Relaxed structures: Co3NiP4

One point defect at a time was put into Co3NiP4: P vacancy (next to 4 Co and 2 Ni); P vacancy (next to 5 Co and 1 Ni); Ni vacancy. The perfect cell has 32 atoms. Its lattice was held, and the atoms relaxed.

Co3NiP4 (Pm), relaxed in r2SCAN:
{"group": "Pm", "cell": {"a": 5.046, "b": 3.271, "c": 5.561, "beta": 90.23}, "sites": [["Co", "1a", 0.5029, 0, 0.1008], ["Co", "1a", 0.9992, 0, 0.001], ["Co", "1b", 0.997, 0.5, 0.6019], ["Ni", "1b", 0.5016, 0.5, 0.5025], ["P", "1a", 0.3009, 0, 0.7239], ["P", "1a", 0.8126, 0, 0.3806], ["P", "1b", 0.193, 0.5, 0.2181], ["P", "1b", 0.6957, 0.5, 0.8863]]}

Co3NiP4 (Pm), relaxed in PBEsol:
{"group": "Pm", "cell": {"a": 5.018, "b": 3.252, "c": 5.518, "beta": 90.23}, "sites": [["Co", "1a", 0.4996, 0, 0.1046], ["Co", "1a", 0.9963, 0, 0.9983], ["Co", "1b", 0.9998, 0.5, 0.6048], ["Ni", "1b", 0.5044, 0.5, 0.4985], ["P", "1a", 0.3039, 0, 0.723], ["P", "1a", 0.8155, 0, 0.3814], ["P", "1b", 0.1904, 0.5, 0.217], ["P", "1b", 0.6929, 0.5, 0.8875]]}

Co3NiP4 (Pm), relaxed in r2SCAN+rVV10:
{"group": "Pm", "cell": {"a": 5.035, "b": 3.262, "c": 5.545, "beta": 90.23}, "sites": [["Co", "1a", 0.5023, 0, 0.1015], ["Co", "1a", 0.9987, 0, 0.0004], ["Co", "1b", 0.9976, 0.5, 0.6025], ["Ni", "1b", 0.5021, 0.5, 0.5017], ["P", "1a", 0.3017, 0, 0.7239], ["P", "1a", 0.8132, 0, 0.3807], ["P", "1b", 0.1923, 0.5, 0.2181], ["P", "1b", 0.695, 0.5, 0.8863]]}

A neutral P vacancy (next to 4 Co and 2 Ni) in Co3NiP4 (Pm), 32-atom cell, relaxed in r2SCAN:
31
Lattice="-5.0235 0 -5.5609 5.069 0 -5.5602 5.0463 -6.5411 0.0004" pbc="T T T"
Co 0.051 0 -11.103
Co 2.58 -3.237 -10.569
P 1.016 -1.618 -9.864
P 4.149 -3.254 -9.033
P -0.849 0 -8.955
Ni 2.62 -1.718 -8.358
Ni 2.527 -4.895 -8.33
Co 5.023 -4.813 -7.828
Co -0.023 -1.728 -7.829
P 1.556 -3.222 -7.097
P -3.509 0 -7.09
P 3.594 -4.925 -6.185
P -1.452 -1.617 -6.185
P 3.449 -1.585 -6.229
Co 0.02 -3.296 -5.569
Co 5.066 -3.245 -5.569
Co -0.041 0 -5.428
Co 2.558 -3.304 -5.009
Co -2.543 0 -4.966
Co 2.623 0 -4.924
P 6.062 -4.92 -4.398
P 1.015 -1.622 -4.399
P 0.993 -4.923 -4.304
P 4.126 -3.287 -3.473
P -0.956 0 -3.416
Ni 2.597 -4.823 -2.798
Ni 2.504 -1.646 -2.77
Co 5.045 -4.909 -2.198
Co -0.001 -1.632 -2.199
P 1.533 -3.319 -1.537
P 3.427 -4.956 -0.669

A neutral P vacancy (next to 4 Co and 2 Ni) in Co3NiP4 (Pm), 32-atom cell, relaxed in PBEsol:
31
Lattice="-4.9956 0 -5.5179 5.0408 0 -5.5172 5.0182 -6.5048 0.0004" pbc="T T T"
Co 2.551 -3.218 -10.469
P 0.996 -1.613 -9.792
P 4.131 -3.236 -8.954
P -0.84 0 -8.874
Ni 2.53 -4.861 -8.281
Ni 2.61 -1.679 -8.303
Co 5.012 -4.792 -7.744
Co -0.006 -1.713 -7.745
P 1.56 -3.203 -7.048
P -3.477 0 -7.044
P 3.427 -1.574 -6.172
P 3.55 -4.897 -6.133
P -1.468 -1.608 -6.134
Co 0.005 -3.275 -5.537
Co 5.023 -3.23 -5.537
Co 5.034 0 -5.51
Co -0.033 0 -5.434
Co 2.528 -3.287 -4.952
Co -2.53 0 -4.912
Co 2.592 0 -4.872
P 6.021 -4.895 -4.376
P 1.003 -1.61 -4.376
P 0.973 -4.892 -4.274
P 4.109 -3.269 -3.436
P -0.928 0 -3.395
Ni 2.587 -4.826 -2.786
Ni 2.507 -1.644 -2.764
Co 5.031 -4.878 -2.174
Co 0.013 -1.626 -2.174
P 1.537 -3.302 -1.53
P 3.405 -4.931 -0.654

A neutral P vacancy (next to 4 Co and 2 Ni) in Co3NiP4 (Pm), 32-atom cell, relaxed in r2SCAN+rVV10:
31
Lattice="-5.0129 0 -5.5458 5.058 0 -5.5448 5.0355 -6.523 0.0005" pbc="T T T"
Co 0.048 0 -11.076
Co 2.571 -3.229 -10.536
P 1.01 -1.614 -9.837
P 4.142 -3.246 -9.006
P -0.846 0 -8.93
Ni 2.526 -4.88 -8.31
Ni 2.614 -1.707 -8.337
Co 5.017 -4.805 -7.8
Co -0.018 -1.718 -7.8
P 1.556 -3.213 -7.077
P -3.498 0 -7.072
P 3.581 -4.911 -6.168
P -1.454 -1.612 -6.168
P 3.439 -1.579 -6.213
Co 0.017 -3.289 -5.556
Co 5.052 -3.235 -5.555
Co -0.038 0 -5.426
Co 2.549 -3.294 -4.991
Co -2.538 0 -4.951
Co 2.612 0 -4.908
P 6.045 -4.906 -4.387
P 1.01 -1.617 -4.387
P 0.988 -4.909 -4.292
P 4.119 -3.277 -3.461
P -0.949 0 -3.409
Ni 2.591 -4.816 -2.792
Ni 2.503 -1.643 -2.765
Co 5.037 -4.895 -2.191
Co 0.002 -1.628 -2.192
P 1.533 -3.31 -1.532
P 3.416 -4.944 -0.667

A neutral P vacancy (next to 5 Co and 1 Ni) in Co3NiP4 (Pm), 32-atom cell, relaxed in r2SCAN:
31
Lattice="-5.0235 0 -5.5609 5.069 0 -5.5602 5.0463 -6.5411 0.0004" pbc="T T T"
Co 0.077 -0.1 -11.066
Co 2.488 -3.158 -10.514
P 1.001 -1.653 -9.881
P 4.126 -6.529 -9.044
P 4.126 -3.282 -9.044
Ni 2.623 -4.906 -8.368
Ni 2.559 -1.645 -8.309
Co 5.059 -4.906 -7.774
Co 0.024 -1.601 -7.761
P 1.492 -6.528 -7.105
P 1.492 -3.283 -7.105
P 6.691 -6.482 -7.045
P 3.554 -4.906 -6.189
P -1.511 -1.66 -6.19
P 3.535 -1.611 -6.189
Co 5.065 -6.524 -5.566
Co 5.065 -3.288 -5.566
Co 0.054 -3.17 -5.506
Co 2.582 -6.534 -5.01
Co 2.582 -3.278 -5.01
Co 2.465 -0.112 -4.954
P 0.908 -4.906 -4.403
P 6.093 -4.906 -4.386
P 0.979 -1.617 -4.32
P 4.092 -6.526 -3.405
P 4.092 -3.286 -3.405
Ni 2.483 -4.906 -2.848
Ni 2.537 -1.625 -2.748
Co 5.148 -4.906 -2.358
Co 0.001 -1.669 -2.2
P 1.622 -3.33 -1.485

A neutral P vacancy (next to 5 Co and 1 Ni) in Co3NiP4 (Pm), 32-atom cell, relaxed in PBEsol:
31
Lattice="-4.9956 0 -5.5179 5.0408 0 -5.5172 5.0182 -6.5048 0.0004" pbc="T T T"
Co 2.47 -3.171 -10.421
P 0.992 -1.64 -9.816
P 4.12 -6.494 -8.971
P 4.12 -3.263 -8.971
Ni 2.608 -4.879 -8.315
Ni 2.557 -1.638 -8.264
Co 5.045 -4.879 -7.703
Co 0.036 -1.596 -7.69
P 1.508 -6.493 -7.053
P 1.508 -3.264 -7.053
P 6.657 -6.444 -6.999
P 3.521 -4.879 -6.134
P -1.516 -1.657 -6.136
P 3.502 -1.595 -6.135
Co 5.021 -6.496 -5.532
Co 5.021 -3.261 -5.532
Co 0.036 -3.163 -5.486
Co 5.054 -0.089 -5.486
Co 2.549 -3.251 -4.951
Co -2.469 -0.001 -4.951
Co 2.448 -0.081 -4.904
P 0.907 -4.879 -4.381
P 6.035 -4.879 -4.351
P 0.969 -1.613 -4.298
P 4.082 -6.489 -3.371
P 4.082 -3.268 -3.371
Ni 2.487 -4.879 -2.835
Ni 2.535 -1.614 -2.747
Co 5.106 -4.879 -2.296
Co 0.013 -1.656 -2.173
P 1.616 -3.314 -1.481

A neutral P vacancy (next to 5 Co and 1 Ni) in Co3NiP4 (Pm), 32-atom cell, relaxed in r2SCAN+rVV10:
31
Lattice="-5.0129 0 -5.5458 5.058 0 -5.5448 5.0355 -6.523 0.0005" pbc="T T T"
Co 2.482 -3.157 -10.483
P 0.997 -1.647 -9.856
P 4.121 -6.511 -9.019
P 4.121 -3.273 -9.019
Ni 2.616 -4.892 -8.346
Ni 2.556 -1.641 -8.29
Co 5.052 -4.892 -7.75
Co 0.026 -1.597 -7.738
P 1.495 -6.51 -7.086
P 1.495 -3.275 -7.086
P 6.68 -6.463 -7.026
P 3.543 -4.892 -6.172
P -1.511 -1.657 -6.173
P 3.524 -1.605 -6.173
Co 5.051 -6.508 -5.553
Co 5.051 -3.277 -5.553
Co 0.049 -3.168 -5.498
Co 5.084 -0.094 -5.497
Co 2.571 -6.519 -4.992
Co 2.571 -3.266 -4.992
Co 2.46 -0.105 -4.938
P 0.906 -4.892 -4.391
P 6.074 -4.892 -4.372
P 0.974 -1.615 -4.31
P 4.086 -6.508 -3.395
P 4.086 -3.276 -3.395
Ni 2.483 -4.892 -2.841
Ni 2.533 -1.621 -2.745
Co 5.132 -4.892 -2.338
Co 0.004 -1.664 -2.193
P 1.622 -3.322 -1.481

A neutral Ni vacancy in Co3NiP4 (Pm), 32-atom cell, relaxed in r2SCAN:
31
Lattice="-5.0235 0 -5.5609 5.069 0 -5.5602 5.0463 -6.5411 0.0004" pbc="T T T"
Co 2.572 -3.252 -10.514
P 0.991 -1.632 -9.912
P 4.143 -3.27 -9.008
P -0.904 0 -9.008
Ni 2.569 -4.906 -8.296
Ni 2.553 -1.551 -8.318
Co 5.108 -4.906 -7.785
Co 0.006 -1.654 -7.79
P 6.649 -6.436 -7.103
P 1.545 -3.244 -7.092
P -3.502 -0.026 -7.093
P 3.539 -4.906 -6.178
P -1.491 -1.64 -6.185
P 3.555 -1.63 -6.185
Co 0.006 -6.508 -5.554
Co 5.083 -6.527 -5.565
Co 0.006 -3.304 -5.554
Co 5.083 -3.285 -5.565
Co 2.566 -3.266 -5.01
Co -2.48 -0.004 -5.01
Co 2.549 -0.018 -4.954
P 0.968 -1.638 -4.351
P 1.089 -4.906 -4.281
P 6.049 -4.906 -4.324
P 4.092 -6.524 -3.433
P 4.092 -3.287 -3.433
Ni 2.53 -1.72 -2.758
Co 4.995 -4.906 -2.234
Co -0.017 -1.616 -2.23
P 1.58 -3.376 -1.543
P 3.364 -4.906 -0.765

A neutral Ni vacancy in Co3NiP4 (Pm), 32-atom cell, relaxed in PBEsol:
31
Lattice="-4.9956 0 -5.5179 5.0408 0 -5.5172 5.0182 -6.5048 0.0004" pbc="T T T"
Co 2.542 -3.231 -10.417
P 0.972 -1.622 -9.845
P 4.13 -6.504 -8.933
P 4.13 -3.253 -8.933
Ni 2.565 -4.879 -8.252
Ni 2.553 -1.552 -8.275
Co 5.078 -4.879 -7.706
Co 0.022 -1.641 -7.714
P 6.624 -6.4 -7.062
P 1.55 -3.226 -7.044
P -3.469 -0.026 -7.044
P 3.502 -4.879 -6.119
P -1.492 -1.637 -6.132
P 3.526 -1.616 -6.131
Co -0.006 -6.453 -5.524
Co 5.04 -6.49 -5.538
Co -0.006 -3.304 -5.524
Co 5.04 -3.267 -5.538
Co 2.534 -3.24 -4.953
Co -2.484 -0.012 -4.954
Co 2.519 -0.021 -4.899
P 6.006 -4.879 -4.304
P 0.95 -1.63 -4.328
P 1.091 -4.879 -4.234
P 4.075 -6.483 -3.4
P 4.075 -3.274 -3.4
Ni 2.53 -1.7 -2.757
Co 4.993 -4.879 -2.206
Co -0.001 -1.611 -2.197
P 1.584 -3.357 -1.545
P 3.349 -4.879 -0.754

A neutral Ni vacancy in Co3NiP4 (Pm), 32-atom cell, relaxed in r2SCAN+rVV10:
31
Lattice="-5.0129 0 -5.5458 5.058 0 -5.5448 5.0355 -6.523 0.0005" pbc="T T T"
Co 2.563 -3.243 -10.482
P 0.985 -1.628 -9.885
P 4.135 -3.262 -8.983
P -0.9 0 -8.983
Ni 2.565 -4.892 -8.278
Ni 2.549 -1.55 -8.299
Co 5.098 -4.892 -7.759
Co 0.009 -1.649 -7.766
P 6.639 -6.418 -7.086
P 1.544 -3.236 -7.073
P -3.491 -0.026 -7.074
P 3.527 -4.892 -6.161
P -1.491 -1.637 -6.168
P 3.544 -1.625 -6.168
Co 5.07 -6.509 -5.554
Co 5.07 -3.276 -5.554
Co 0.003 -6.487 -5.541
Co 0.003 -3.298 -5.541
Co 2.557 -3.256 -4.992
Co -2.479 -0.006 -4.993
Co 2.54 -0.019 -4.937
P 1.09 -4.892 -4.264
P 6.033 -4.892 -4.314
P 0.962 -1.634 -4.34
P 4.083 -6.505 -3.423
P 4.083 -3.28 -3.423
Ni 2.527 -1.712 -2.754
Co 4.988 -4.892 -2.225
Co -0.014 -1.613 -2.221
P 1.581 -3.366 -1.541
P 3.355 -4.892 -0.765
